Relaxed point defects in Ag2ZnSiTe4 (I-4)

Each is one defect in a periodic cell, named by the atoms that it adds and removes. Nearby atoms may have rearranged, and its site needn't be the most stable one. Unless it was free, the lattice is the bulk crystal's, which may come from another functional.

Ag in place of one Te atom (Ag13Si6Te23Zn6, charge +1), relaxed in r2SCAN+rVV10:
48
Lattice="-9.4541 3.1514 -5.9082 -3.1514 9.4541 5.9082 3.1514 9.4541 -5.9082" pbc="T T T"
Ag -6.307 12.618 -11.803
Ag -6.286 9.454 -8.866
Te -7.94 7.732 -7.409
Te -4.623 11.178 -7.393
Te -7.931 14.063 -7.389
Zn -6.288 6.304 -5.96
Zn -6.304 12.564 -5.963
Ag -3.147 9.437 -5.861
Ag -9.423 9.503 -5.901
Zn -6.346 18.917 -5.911
Te -7.706 4.684 -4.429
Te -4.879 7.902 -4.405
Te 1.42 7.932 -4.402
Te -1.363 10.937 -4.435
Te -7.682 11.01 -4.379
Ag -4.782 14.179 -4.403
Te -7.711 17.246 -4.421
Si -6.236 15.661 -3.075
Si -6.307 3.156 -2.985
Ag -9.451 6.311 -2.982
Si -6.286 9.434 -2.962
Ag -3.176 6.27 -2.906
Si 0.018 9.427 -2.909
Ag -3.003 12.493 -2.882
Ag -9.472 12.624 -2.934
Ag -3.204 18.902 -2.907
Te -7.793 14.344 -1.555
Te -1.518 1.721 -1.515
Te -7.846 8.039 -1.491
Te -1.545 8.046 -1.476
Te -11.115 10.881 -1.506
Te -4.81 10.923 -1.528
Te -1.583 14.383 -1.527
Te -4.86 17.154 -1.539
Te -4.799 4.512 -1.446
Ag -6.209 6.352 -0.101
Zn -3.087 3.138 0.015
Zn -3.189 9.491 -0.007
Ag -6.336 12.626 0.002
Ag -0.055 12.64 -0.012
Zn -3.218 15.806 0.007
Te -1.723 4.822 1.492
Te -4.611 7.847 1.519
Te -8.049 11.085 1.491
Te -1.752 11.094 1.499
Te -4.59 14.128 1.506
Si -3.168 6.314 2.934
Si -3.162 12.614 2.948

Ag in place of one Te atom (Ag13Si6Te23Zn6, charge +3), loosely relaxed in r2SCAN+rVV10:
48
Lattice="-9.4541 3.1514 -5.9082 -3.1514 9.4541 5.9082 3.1514 9.4541 -5.9082" pbc="T T T"
Ag -6.297 9.273 -9.004
Si -3.174 12.565 -8.886
Te -4.622 10.973 -7.54
Te -7.932 14.024 -7.478
Te -7.944 7.739 -7.421
Zn -6.55 12.155 -6.369
Ag -9.355 9.606 -5.928
Zn -6.332 18.893 -5.91
Ag -3.164 9.507 -5.764
Zn -6.509 6.406 -5.714
Te 1.46 7.874 -4.45
Te -1.277 10.946 -4.488
Te -7.651 17.107 -4.512
Te -7.793 4.604 -4.388
Te -4.913 7.956 -4.376
Te -7.735 11.153 -4.32
Ag -9.498 6.33 -3.024
Si 0.027 9.378 -3
Si -6.361 9.489 -2.99
Ag -3.247 6.246 -2.904
Ag -9.605 12.695 -2.874
Ag -3.207 18.915 -2.924
Ag -2.875 12.335 -2.788
Si -6.353 15.822 -2.792
Ag -5.397 13.54 -2.401
Te -1.476 1.687 -1.552
Te -7.869 8.046 -1.554
Te -1.554 8.028 -1.556
Te -1.587 14.417 -1.632
Te -4.807 4.44 -1.463
Te -11.105 10.829 -1.511
Te -4.838 10.909 -1.488
Te -7.988 14.436 -1.414
Te -4.823 17.252 -1.422
Ag -5.887 6.627 -0.422
Ag -0.057 12.665 -0.176
Zn -3.013 3.147 -0.058
Zn -3.046 9.496 0.039
Zn -3.2 15.76 0.016
Ag -0.003 18.864 -0.036
Ag -6.436 12.67 0.088
Te -1.674 4.85 1.394
Te -4.56 7.929 1.507
Te -8.065 11.044 1.484
Te -1.684 11.189 1.453
Te -4.602 14.14 1.507
Si -3.127 6.328 2.845
Si -3.169 12.616 2.929

Ag in place of one Te atom (Ag13Si6Te23Zn6, charge -1), relaxed in r2SCAN+rVV10:
48
Lattice="-9.4541 3.1514 -5.9082 -3.1514 9.4541 5.9082 3.1514 9.4541 -5.9082" pbc="T T T"
Ag -6.459 9.251 -8.946
Ag -6.371 15.772 -8.72
Te -4.655 11.021 -7.633
Te -8.107 7.761 -7.284
Te -7.93 13.973 -7.252
Zn -5.477 13.096 -6.338
Ag -3.632 15.042 -6.007
Zn -6.391 18.784 -5.902
Zn -6.486 6.332 -5.774
Ag -3.267 9.586 -5.764
Ag -9.399 9.739 -5.695
Te -7.411 11.196 -4.475
Te -4.96 7.944 -4.352
Te 1.411 7.966 -4.361
Te -1.356 11.015 -4.392
Te -7.775 4.603 -4.29
Te -7.7 17.16 -4.322
Ag -5.233 14.044 -4.075
Si -6.224 3.006 -3.049
Ag -3.144 6.322 -2.961
Ag -9.345 12.554 -2.993
Si -0.049 15.751 -3.002
Ag -3.158 18.759 -3.024
Si -6.366 9.502 -2.933
Si 0.016 9.496 -2.884
Ag -3.059 12.606 -2.927
Si -6.255 15.689 -2.718
Te -4.74 4.477 -1.578
Te -11.076 10.834 -1.557
Te -1.545 1.635 -1.548
Te -1.56 8.078 -1.475
Te -4.789 10.942 -1.529
Te -1.579 14.401 -1.48
Te -7.752 7.981 -1.391
Te -8.01 14.439 -1.35
Te -4.864 17.325 -1.329
Ag -6.342 12.688 -0.065
Zn -3.074 3.142 -0.028
Zn -3.291 9.427 0.046
Ag -12.567 12.564 -0.014
Ag -0.072 12.634 0.034
Zn -3.222 15.86 0.043
Te -4.733 7.58 1.333
Te -7.988 10.994 1.366
Te -1.684 4.817 1.495
Te -1.774 11.03 1.538
Te -4.561 14.105 1.498
Si -3.173 12.576 2.984

Ag in place of one Te atom (Ag13Si6Te23Zn6, charge -3), relaxed in r2SCAN+rVV10:
48
Lattice="-9.4541 3.1514 -5.9082 -3.1514 9.4541 5.9082 3.1514 9.4541 -5.9082" pbc="T T T"
Ag -6.763 9.575 -8.693
Ag -6.455 15.826 -8.7
Te -4.648 11.169 -7.576
Te -7.893 13.911 -7.331
Te -8.174 7.681 -7.215
Zn -6.36 6.358 -5.769
Ag -3.195 9.655 -5.753
Ag -9.292 9.922 -5.764
Zn -6.459 18.449 -5.829
Ag -2.826 14.564 -5.662
Zn -4.849 12.55 -5.387
Te -7.271 11.374 -4.595
Ag -5.18 14.921 -4.562
Te 1.326 8.076 -4.491
Te -5.042 8.12 -4.37
Te -1.389 11.195 -4.355
Te -7.727 4.663 -4.288
Te -8.177 17.388 -4.163
Ag -3.406 13.075 -3.312
Ag -3.154 6.518 -3.181
Si -6.185 3.006 -3.121
Ag -9.303 12.565 -3.091
Ag -3.237 18.716 -3.084
Si -0.023 9.608 -2.936
Si -6.551 15.826 -2.897
Si -6.635 9.584 -2.781
Te -4.471 4.384 -1.829
Te -4.682 11.036 -1.718
Te -1.468 1.508 -1.609
Te -1.563 8.106 -1.557
Te -10.918 10.722 -1.574
Te -1.574 14.375 -1.594
Te -7.98 14.372 -1.363
Te -4.963 17.283 -1.404
Te -7.93 7.24 -0.784
Zn -2.943 3.062 -0.068
Zn -3.312 9.523 -0.102
Ag -12.378 12.508 -0.05
Ag -6.266 12.583 -0.097
Ag -0.024 12.576 -0.093
Zn -3.218 15.838 -0.087
Te -8.061 10.912 1.243
Te -4.641 7.615 1.285
Te -1.578 4.872 1.408
Te -1.767 11.026 1.473
Te -4.539 14.113 1.46
Si -3.128 6.308 2.863
Si -3.167 12.55 2.939

Ag in place of one Te atom (Ag13Si6Te23Zn6, charge +2, atomic moments summing to 0.6 μB), loosely relaxed in r2SCAN+rVV10:
48
Lattice="-9.4541 3.1514 -5.9082 -3.1514 9.4541 5.9082 3.1514 9.4541 -5.9082" pbc="T T T"
Ag -6.242 9.257 -8.979
Ag -6.377 15.787 -8.889
Te -4.601 11.007 -7.509
Te -7.989 7.793 -7.408
Te -7.969 14.028 -7.425
Zn -6.511 12.199 -6.343
Ag -9.392 9.638 -5.87
Zn -6.333 18.906 -5.896
Zn -6.508 6.408 -5.776
Ag -3.165 9.445 -5.774
Te -1.28 10.92 -4.501
Te -7.616 17.108 -4.503
Te -7.802 4.639 -4.375
Te -4.93 7.934 -4.373
Te 1.467 7.863 -4.409
Te -7.698 11.174 -4.293
Si -6.325 3.124 -2.999
Si 0.031 9.378 -2.987
Si -6.338 9.471 -2.977
Ag -3.251 6.218 -2.896
Si -6.255 15.671 -2.918
Ag -3.233 18.942 -2.911
Ag -2.812 12.333 -2.776
Ag -9.578 12.723 -2.825
Ag -5.423 13.345 -2.777
Te -1.57 8.033 -1.555
Te -1.603 14.434 -1.596
Te -1.476 1.702 -1.546
Te -7.871 8.055 -1.536
Te -11.097 10.84 -1.506
Te -4.811 10.887 -1.49
Te -4.847 17.218 -1.482
Te -4.831 4.436 -1.437
Te -7.982 14.498 -1.413
Ag -5.944 6.58 -0.343
Ag -6.416 12.7 -0.054
Ag -0.07 12.713 -0.125
Zn -3.021 3.142 -0.039
Zn -3.228 15.812 0.008
Ag -0.006 18.863 -0.022
Zn -3.031 9.495 0.064
Te -1.7 4.853 1.43
Te -4.567 7.933 1.529
Te -8.044 11.091 1.453
Te -1.687 11.192 1.485
Te -4.617 14.135 1.479
Si -3.146 6.329 2.884
Si -3.178 12.646 2.932

Ag in place of one Te atom (Ag13Si6Te23Zn6, charge -2, atomic moments summing to 0.6 μB), relaxed in r2SCAN+rVV10:
48
Lattice="-9.4541 3.1514 -5.9082 -3.1514 9.4541 5.9082 3.1514 9.4541 -5.9082" pbc="T T T"
Ag -6.771 9.58 -8.727
Ag -6.418 15.782 -8.631
Te -4.685 11.181 -7.555
Te -7.901 13.881 -7.261
Te -8.151 7.679 -7.249
Zn -6.467 18.564 -5.864
Zn -6.366 6.303 -5.843
Ag -3.186 9.673 -5.777
Ag -9.34 9.816 -5.747
Ag -2.779 14.642 -5.636
Zn -4.877 12.582 -5.383
Ag -5.136 14.996 -4.59
Te 1.303 8.092 -4.49
Te -7.318 11.241 -4.543
Te -4.968 8.014 -4.42
Te -7.728 4.675 -4.291
Te -1.411 11.183 -4.318
Te -8.185 17.441 -4.244
Ag -3.412 13.077 -3.324
Ag -3.086 6.456 -3.152
Si -6.214 3.028 -3.086
Ag -9.325 12.548 -3.084
Ag -3.231 18.743 -3.05
Si -6.57 15.91 -2.973
Si -6.468 9.46 -2.852
Si -0.024 9.598 -2.903
Te -4.482 4.383 -1.804
Te -4.707 10.978 -1.682
Te -1.478 1.522 -1.587
Te -10.964 10.767 -1.586
Te -1.605 14.382 -1.585
Te -1.547 8.082 -1.529
Te -7.934 14.376 -1.453
Te -4.986 17.288 -1.424
Te -7.831 7.482 -0.907
Zn -3.275 9.489 -0.073
Ag -6.306 12.562 -0.098
Ag -0.054 12.58 -0.112
Zn -3.237 15.854 -0.076
Zn -2.971 3.053 -0.038
Ag -12.405 12.531 -0.027
Te -4.646 7.625 1.327
Te -8.078 10.939 1.294
Te -4.539 14.085 1.427
Te -1.597 4.821 1.464
Te -1.765 11.029 1.48
Si -3.139 6.29 2.88
Si -3.178 12.543 2.938

Ag in place of one Zn atom (Ag13Si6Te24Zn5, charge -1), relaxed in r2SCAN+rVV10:
48
Lattice="-9.4541 3.1514 -5.9082 -3.1514 9.4541 5.9082 3.1514 9.4541 -5.9082" pbc="T T T"
Ag -6.308 12.613 -11.792
Ag -6.32 9.417 -8.905
Te -4.644 11.141 -7.513
Te -8 14.077 -7.472
Te -7.945 7.722 -7.4
Zn -6.303 6.294 -5.911
Ag -3.202 9.455 -5.931
Ag -6.322 12.59 -5.923
Zn -0.039 12.608 -5.927
Zn -6.283 18.882 -5.911
Ag -3.116 15.735 -5.847
Te -7.693 4.651 -4.41
Te -4.913 7.941 -4.407
Te 1.389 7.963 -4.396
Te -1.476 10.98 -4.45
Te -7.687 17.246 -4.414
Te -7.774 10.918 -4.334
Te -4.843 14.253 -4.344
Si -6.28 3.088 -2.991
Ag -9.462 6.306 -2.984
Ag -3.162 6.318 -2.951
Si -0.035 9.512 -2.977
Si -6.243 15.763 -2.951
Si -6.362 9.42 -2.938
Ag -9.466 12.612 -2.912
Ag -3.125 12.612 -2.919
Si 0.001 15.758 -2.942
Te -1.521 1.74 -1.495
Te -4.798 4.562 -1.528
Te -7.817 7.962 -1.463
Te -1.512 8.045 -1.512
Te -4.791 10.843 -1.517
Te -11.093 10.862 -1.465
Te -7.806 14.368 -1.51
Te -1.518 14.368 -1.471
Te -4.779 17.209 -1.47
Ag -0.014 6.3 0.019
Zn -3.148 9.455 -0.02
Ag -6.261 12.634 -0.043
Ag -0.01 12.611 0.003
Zn -3.158 15.788 0.005
Te -7.981 11.086 1.435
Te -1.774 4.786 1.485
Te -4.544 7.836 1.516
Te -1.74 11.088 1.505
Te -4.561 14.134 1.504
Ag -6.304 9.457 2.954
Si -3.154 12.606 2.953

Zn in place of one Te atom (Ag12Si6Te23Zn7, charge -2), relaxed in r2SCAN+rVV10:
48
Lattice="-9.4541 3.1514 -5.9082 -3.1514 9.4541 5.9082 3.1514 9.4541 -5.9082" pbc="T T T"
Ag -6.443 9.479 -8.91
Si -3.142 12.562 -8.873
Ag -6.328 15.758 -8.566
Te -4.722 11.163 -7.495
Te -7.985 7.725 -7.382
Te -7.89 13.865 -7.219
Ag -9.399 15.816 -5.998
Ag -3.285 9.469 -5.916
Zn -6.286 18.809 -5.888
Zn -6.379 6.274 -5.85
Zn -6.089 12.603 -5.705
Ag -2.997 15.23 -5.429
Te 1.365 7.971 -4.476
Te -1.469 10.969 -4.494
Te -4.952 7.923 -4.377
Te -7.727 10.891 -4.368
Zn -5.119 14.296 -4.398
Te -7.782 17.325 -4.361
Te -7.78 4.682 -4.299
Ag -2.953 13.142 -3.632
Ag -3.101 6.337 -2.995
Si 0.001 9.538 -2.973
Ag -9.419 12.65 -2.966
Si -6.315 15.715 -3.001
Ag -3.172 18.853 -2.965
Si -6.357 9.394 -2.857
Te -4.707 10.996 -1.749
Te -4.727 4.563 -1.582
Te -1.484 1.696 -1.539
Te -1.521 8.065 -1.512
Te -11.006 10.844 -1.523
Te -1.53 14.387 -1.535
Te -4.88 17.237 -1.475
Te -7.881 14.388 -1.438
Te -7.64 7.874 -1.216
Zn -3.181 9.568 -0.12
Ag -6.253 12.565 -0.102
Zn -3.202 15.821 -0.079
Zn -3.143 3.121 -0.04
Ag -12.529 12.578 -0.004
Ag -0.074 6.29 0.056
Te -4.522 7.851 1.419
Te -8.019 11.089 1.442
Te -1.707 11.127 1.442
Te -4.549 14.115 1.444
Te -1.729 4.705 1.581
Si -3.135 6.34 2.933
Si -3.142 12.604 2.914

Zn in place of one Te atom (Ag12Si6Te23Zn7, charge -4), loosely relaxed in r2SCAN+rVV10:
48
Lattice="-9.4541 3.1514 -5.9082 -3.1514 9.4541 5.9082 3.1514 9.4541 -5.9082" pbc="T T T"
Ag -6.825 9.725 -8.735
Ag -6.339 15.825 -8.514
Te -4.668 11.182 -7.556
Te -8.109 7.689 -7.302
Te -7.472 13.998 -6.766
Ag -3.123 9.463 -6.05
Ag -9.361 15.858 -5.988
Zn -6.299 6.316 -5.876
Zn 0.032 12.537 -5.933
Zn -6.449 18.594 -5.726
Zn -5.531 12.535 -5.49
Ag -2.847 14.885 -5.384
Zn -5.396 14.847 -4.881
Te 1.229 8.11 -4.565
Te -4.942 8.063 -4.506
Te -7.516 11.061 -4.524
Te -1.583 11.112 -4.501
Te -7.757 4.759 -4.313
Te -8.139 17.499 -4.095
Ag -3.7 12.972 -3.635
Ag -3.119 6.508 -3.136
Ag -9.389 12.563 -3.098
Si -6.498 15.806 -3.088
Si -6.259 3.153 -3.018
Si 0.113 9.86 -2.886
Si -6.557 9.338 -2.818
Te -4.746 10.981 -1.776
Te -4.607 4.565 -1.675
Te -1.585 14.235 -1.72
Te -1.479 1.62 -1.559
Te -1.508 8.174 -1.615
Te -4.83 17.135 -1.599
Te -10.939 10.751 -1.522
Te -7.91 14.343 -1.496
Te -7.814 7.445 -0.614
Zn -3.217 9.547 -0.187
Zn -3.105 15.744 -0.15
Ag -6.253 12.565 -0.112
Ag -12.443 12.525 0.005
Ag -0.056 6.54 0.052
Te -4.524 7.726 1.373
Te -8.089 11.066 1.366
Te -1.747 11.106 1.418
Te -4.552 14.134 1.434
Te -1.611 4.735 1.532
Ag -6.327 9.395 2.834
Si -3.103 6.279 2.914
Si -3.178 12.579 2.905

Zn in place of one Te atom (Ag12Si6Te23Zn7, charge -1, atomic moments summing to 0.5 μB), loosely relaxed in r2SCAN+rVV10:
48
Lattice="-9.4541 3.1514 -5.9082 -3.1514 9.4541 5.9082 3.1514 9.4541 -5.9082" pbc="T T T"
Ag -6.428 9.44 -8.921
Si -3.12 12.542 -8.888
Ag -6.326 15.784 -8.645
Te -4.653 11.086 -7.505
Te -7.992 7.729 -7.373
Te -7.891 13.921 -7.256
Zn -6.302 18.812 -5.904
Zn -6.402 6.28 -5.838
Ag -9.47 9.519 -5.849
Ag -3.21 9.488 -5.8
Zn -5.99 12.594 -5.839
Ag -3.105 15.226 -5.556
Te 1.375 7.971 -4.453
Te -4.947 7.919 -4.376
Te -7.644 10.975 -4.389
Te -1.393 11.004 -4.415
Zn -5.205 14.323 -4.352
Te -7.79 17.29 -4.397
Te -7.771 4.661 -4.292
Ag -3.033 13.123 -3.622
Ag -3.122 6.325 -2.983
Ag -9.411 12.638 -2.967
Ag -3.17 18.866 -2.974
Si -6.32 9.427 -2.872
Si 0.021 9.498 -2.929
Si -6.35 15.759 -2.919
Te -4.682 11.008 -1.735
Te -4.721 4.517 -1.56
Te -1.567 14.379 -1.569
Te -1.479 1.676 -1.536
Te -1.533 8.066 -1.501
Te -11.022 10.846 -1.53
Te -4.867 17.26 -1.451
Te -7.898 14.387 -1.413
Te -7.663 7.906 -1.278
Zn -3.216 9.543 -0.089
Ag -6.251 12.568 -0.105
Ag -0.03 12.641 -0.071
Zn -3.214 15.813 -0.052
Zn -3.083 3.117 -0.031
Ag -12.527 12.574 0.001
Te -4.581 7.789 1.414
Te -8.013 11.074 1.42
Te -1.697 4.761 1.54
Te -1.737 11.093 1.471
Te -4.563 14.111 1.462
Si -3.141 6.331 2.925
Si -3.15 12.603 2.931

Zn in place of one Te atom (Ag12Si6Te23Zn7, charge -3, atomic moments summing to 0.5 μB), relaxed in r2SCAN+rVV10:
48
Lattice="-9.4541 3.1514 -5.9082 -3.1514 9.4541 5.9082 3.1514 9.4541 -5.9082" pbc="T T T"
Ag -6.702 9.656 -8.675
Ag -6.402 15.781 -8.631
Te -4.605 11.15 -7.493
Te -8.11 7.692 -7.261
Te -7.785 13.868 -7.18
Zn -6.292 6.333 -5.844
Ag -3.068 9.535 -5.833
Ag -9.441 9.743 -5.834
Zn -6.468 18.575 -5.762
Zn -5.584 12.678 -5.6
Ag -2.797 14.897 -5.49
Zn -5.278 14.903 -4.746
Te 1.324 8.051 -4.516
Te -7.492 11.149 -4.525
Te -4.981 8.094 -4.446
Te -1.444 11.177 -4.353
Te -7.716 4.718 -4.307
Te -8.163 17.417 -4.167
Ag -3.688 13.043 -3.638
Ag -3.172 6.482 -3.141
Ag -9.38 12.585 -3.073
Si -6.231 3.083 -3.039
Si -6.49 15.847 -3.014
Si 0.022 9.622 -2.925
Si -6.574 9.441 -2.777
Te -4.703 11.05 -1.79
Te -4.563 4.478 -1.704
Te -1.617 14.297 -1.715
Te -1.466 1.592 -1.569
Te -1.564 8.121 -1.574
Te -10.945 10.754 -1.542
Te -7.896 14.364 -1.464
Te -4.86 17.211 -1.511
Te -7.952 7.32 -0.68
Zn -3.236 9.609 -0.158
Ag 0.023 12.649 -0.153
Ag -6.242 12.575 -0.101
Zn -3.146 15.761 -0.114
Zn -3.026 3.083 -0.032
Ag -12.413 12.543 -0.013
Te -4.55 7.749 1.341
Te -8.075 11.008 1.321
Te -1.611 4.803 1.486
Te -1.739 11.104 1.451
Te -4.553 14.136 1.463
Ag -6.341 9.369 2.839
Si -3.124 6.309 2.892
Si -3.165 12.589 2.93

Si in place of one Te atom (Ag12Si7Te23Zn6, charge -1, atomic moments summing to 0.5 μB), loosely relaxed in r2SCAN+rVV10:
48
Lattice="-9.4541 3.1514 -5.9082 -3.1514 9.4541 5.9082 3.1514 9.4541 -5.9082" pbc="T T T"
Ag -6.279 9.465 -8.854
Si -3.153 12.588 -8.837
Ag -6.276 15.776 -8.735
Te -7.941 7.711 -7.42
Te -4.73 11.254 -7.38
Te -7.948 13.989 -7.353
Zn -6.298 6.28 -5.917
Ag -3.188 9.495 -5.943
Zn -6.282 18.827 -5.898
Zn -6.253 12.747 -5.688
Ag -3.196 15.444 -5.537
Te -7.716 4.683 -4.368
Te -4.898 7.942 -4.421
Te 1.409 7.94 -4.417
Te -7.733 10.912 -4.42
Te -1.432 10.99 -4.415
Si -5.006 14.271 -4.425
Te -7.718 17.247 -4.393
Ag -3.225 12.92 -3.29
Ag -3.156 6.289 -2.98
Si 0.003 9.477 -2.967
Ag -9.429 12.599 -2.963
Si -6.239 15.639 -3.042
Ag -3.145 18.847 -2.968
Si -6.32 9.425 -2.93
Te -4.736 10.981 -1.666
Te -1.545 14.383 -1.557
Te -1.502 1.704 -1.523
Te -4.777 4.58 -1.487
Te -1.532 8.046 -1.532
Te -11.04 10.85 -1.492
Te -7.821 14.33 -1.498
Te -4.844 17.181 -1.517
Te -7.676 7.935 -1.337
Zn -3.162 9.542 -0.1
Ag -0.018 12.668 -0.054
Zn -3.136 3.134 -0.016
Ag -0.039 6.282 -0.024
Ag -12.565 12.597 0.014
Ag -6.295 12.552 -0.022
Zn -3.181 15.81 -0.044
Te -4.519 7.825 1.425
Te -1.71 4.752 1.533
Te -8.045 11.072 1.504
Te -1.718 11.095 1.469
Te -4.556 14.11 1.463
Si -3.124 6.329 2.932
Si -3.147 12.595 2.927

Si in place of one Ag atom (Ag11Si7Te24Zn6, charge +3), relaxed in r2SCAN+rVV10:
48
Lattice="-9.4541 3.1514 -5.9082 -3.1514 9.4541 5.9082 3.1514 9.4541 -5.9082" pbc="T T T"
Ag -6.255 9.493 -8.882
Si -3.179 12.465 -8.817
Te -7.933 7.785 -7.444
Te -7.88 14.066 -7.405
Te -4.698 11.14 -7.319
Zn -6.276 6.36 -6.068
Ag -9.443 9.488 -5.91
Zn -6.331 12.611 -5.852
Ag -9.407 15.763 -5.9
Ag -3.221 9.337 -5.843
Zn -0.139 12.666 -5.779
Zn -6.227 18.876 -5.778
Te -7.803 4.587 -4.5
Te 1.51 7.997 -4.507
Te -4.98 7.859 -4.358
Te -1.487 10.942 -4.411
Te -7.768 10.99 -4.378
Te -4.883 14.259 -4.428
Te -7.721 17.271 -4.383
Ag -9.502 6.319 -3.04
Ag -3.148 6.3 -2.955
Si -6.356 9.453 -2.953
Si 0.03 9.579 -2.951
Ag -3.235 12.592 -2.963
Si -6.288 15.744 -2.955
Si -0.147 15.786 -3.003
Ag -9.45 12.64 -2.909
Ag -3.103 18.87 -2.884
Te -4.829 4.564 -1.556
Te -1.434 8.024 -1.601
Te -7.918 8.035 -1.547
Te -4.817 10.849 -1.502
Te -7.778 14.311 -1.48
Te -1.512 14.268 -1.536
Te -4.791 17.173 -1.472
Te -1.425 1.67 -1.384
Te -11.167 10.964 -1.427
Zn -3.115 9.434 -0.118
Zn -3.173 15.657 -0.12
Ag -6.342 6.331 -0.044
Ag -6.226 12.627 0.032
Si 0.003 18.897 -0.004
Te -4.603 7.877 1.418
Te -1.678 11.029 1.427
Te -1.769 4.88 1.488
Te -7.957 11.089 1.545
Te -4.506 14.099 1.57
Si -2.997 12.568 2.9

Si in place of one Ag atom (Ag11Si7Te24Zn6, charge +2, atomic moments summing to 0.6 μB), relaxed in r2SCAN+rVV10:
48
Lattice="-9.4541 3.1514 -5.9082 -3.1514 9.4541 5.9082 3.1514 9.4541 -5.9082" pbc="T T T"
Ag -6.256 9.482 -8.87
Si -3.155 12.514 -8.829
Te -7.931 7.766 -7.433
Te -7.904 14.045 -7.409
Te -4.677 11.163 -7.348
Zn -6.286 6.339 -6.015
Ag -3.191 9.374 -5.864
Ag -9.438 9.478 -5.909
Zn -6.321 12.61 -5.879
Ag -9.425 15.746 -5.896
Zn -0.11 12.666 -5.832
Zn -6.24 18.854 -5.82
Te -7.745 4.604 -4.464
Te -4.943 7.888 -4.378
Te 1.439 7.944 -4.443
Te -7.748 10.99 -4.388
Te -1.458 10.952 -4.415
Te -4.884 14.249 -4.424
Te -7.724 17.26 -4.391
Ag -9.486 6.291 -3.024
Si -6.339 9.451 -2.957
Ag -3.209 12.591 -2.963
Si -6.295 15.739 -2.958
Si -0.076 15.752 -2.983
Ag -3.145 6.305 -2.949
Si 0.006 9.528 -2.945
Ag -9.461 12.634 -2.918
Ag -3.107 18.887 -2.902
Te -1.515 1.785 -1.465
Te -4.825 4.589 -1.531
Te -7.881 8.016 -1.544
Te -1.476 8.032 -1.546
Te -11.086 10.864 -1.464
Te -4.812 10.858 -1.5
Te -7.793 14.319 -1.483
Te -1.511 14.281 -1.524
Te -4.795 17.18 -1.498
Zn -3.14 9.448 -0.069
Zn -3.167 15.701 -0.108
Ag -6.332 6.341 -0.009
Ag -6.26 12.613 0.031
Te -1.746 4.831 1.482
Te -4.572 7.849 1.467
Te -7.988 11.076 1.528
Te -1.717 11.058 1.467
Te -4.535 14.137 1.519
Si -3.073 12.615 2.906
Si -3.169 9.435 5.867

Zn in place of one Ag atom (Ag23Si12Te48Zn13, charge +1), relaxed in r2SCAN+rVV10:
96
Lattice="-9.4541 -9.4541 -5.9082 -9.4541 9.4541 5.9082 -6.3028 6.3028 -11.8165" pbc="T T T"
Te -14.073 -1.689 -16.273
Ag -15.759 0.008 -14.794
Te -14.137 -4.599 -13.296
Te -14.12 1.723 -13.33
Te -20.449 1.762 -13.322
Zn -15.746 -3.15 -11.796
Ag -18.925 0.028 -11.82
Ag -12.588 0.021 -11.809
Zn -15.748 3.148 -11.828
Zn -22.055 3.157 -11.786
Zn -9.445 3.156 -11.849
Ag -12.617 6.288 -11.82
Te -7.987 4.846 -10.372
Te -10.876 -4.83 -10.281
Te -14.318 -1.513 -10.314
Te -17.163 1.517 -10.329
Te -10.846 1.55 -10.318
Te -20.628 4.786 -10.321
Te -14.342 4.779 -10.315
Te -17.159 7.83 -10.319
Te -10.89 7.818 -10.318
Si -15.746 0.003 -8.867
Si -9.445 0.007 -8.865
Ag -18.89 3.142 -8.861
Ag -12.596 3.162 -8.864
Ag -6.306 3.156 -8.886
Si -22.079 6.245 -8.858
Si -15.754 6.301 -8.864
Si -9.425 6.364 -8.86
Ag -18.924 9.426 -8.864
Ag -12.619 9.466 -8.852
Ag -12.593 -3.15 -8.85
Te -17.257 -1.421 -7.413
Te -10.959 -1.407 -7.406
Te -14.225 1.415 -7.417
Te -7.926 1.43 -7.422
Te -17.269 4.881 -7.408
Te -10.918 4.891 -7.443
Te -20.582 7.695 -7.419
Te -14.232 7.709 -7.413
Te -7.914 7.749 -7.39
Te -17.278 11.178 -7.413
Te -10.916 -7.758 -7.348
Ag -15.733 -3.154 -5.915
Ag -9.449 -3.144 -5.903
Zn -18.901 -0.002 -5.933
Zn -12.601 0.002 -5.907
Zn -6.286 0.014 -5.917
Ag -9.451 3.148 -5.908
Ag -3.152 3.126 -5.889
Ag -15.734 3.152 -5.92
Zn -18.925 6.268 -5.909
Zn -12.575 6.305 -5.932
Ag -15.759 9.439 -5.912
Te -11.197 -4.655 -4.411
Te -14.033 -1.616 -4.4
Te -7.713 -1.621 -4.418
Te -17.466 1.616 -4.424
Te -11.182 1.635 -4.407
Te -4.874 1.62 -4.378
Te -13.999 4.672 -4.428
Te -7.711 4.662 -4.406
Te -17.511 7.927 -4.425
Te -11.177 7.939 -4.417
Te -14.027 10.964 -4.42
Si -6.31 -3.157 -2.968
Si -12.611 -3.131 -2.95
Si -18.853 3.13 -2.955
Si -12.592 3.16 -2.957
Ag -15.739 6.313 -2.983
Ag -9.449 6.301 -2.956
Si -12.597 9.45 -2.962
Ag -15.759 0.006 -2.926
Ag -9.441 0.016 -2.947
Ag -3.138 0 -2.917
Si -6.294 3.15 -2.944
Te -11.078 -1.733 -1.504
Te -4.795 -1.742 -1.506
Te -14.109 1.735 -1.498
Te -7.81 1.749 -1.479
Te -17.384 4.585 -1.511
Te -11.083 4.575 -1.495
Te -4.756 4.552 -1.499
Te -14.118 8.041 -1.505
Te -11.086 10.873 -1.51
Zn -18.903 0.004 -0.005
Ag -12.585 0.004 -0.002
Zn -15.776 3.14 -0.043
Zn -3.168 3.146 0.04
Zn -9.439 3.175 0.01
Ag -12.638 6.278 0.001
Te -14.368 4.744 1.499
Te -8.034 4.837 1.528
Te -10.901 7.836 1.477
Si -9.508 6.328 2.95
Te -7.991 7.768 4.458
